Relaxed crystal structures

GeAs4Se8 (F-43m), relaxed in r2SCAN+rVV10:
{"group": "F-43m", "cell": {"a": 10.975}, "sites": [["Ge", "4a", 0, 0, 0], ["As", "16e", 0.3858, 0.3858, 0.3858], ["Se", "16e", 0.1243, 0.1243, 0.1243], ["Se", "16e", 0.6191, 0.6191, 0.6191]]}

GeAs4Se7 (P-3m1), relaxed in r2SCAN+rVV10:
{"group": "P-3m1", "cell": {"a": 3.799, "c": 21.958}, "sites": [["Ge", "1a", 0, 0, 0], ["As", "2d", "1/3", "2/3", 0.1562], ["As", "2d", "1/3", "2/3", 0.4207], ["Se", "1b", 0, 0, 0.5], ["Se", "2c", 0, 0, 0.2211], ["Se", "2d", "1/3", "2/3", 0.6451], ["Se", "2d", "1/3", "2/3", 0.9245]]}

Ge2As2Se5 (P-3m1), relaxed in r2SCAN+rVV10:
{"group": "P-3m1", "cell": {"a": 3.849, "c": 15.819}, "sites": [["Ge", "2d", "1/3", "2/3", 0.1059], ["As", "2c", 0, 0, 0.3195], ["Se", "1a", 0, 0, 0], ["Se", "2d", "1/3", "2/3", 0.408], ["Se", "2d", "1/3", "2/3", 0.7919]]}
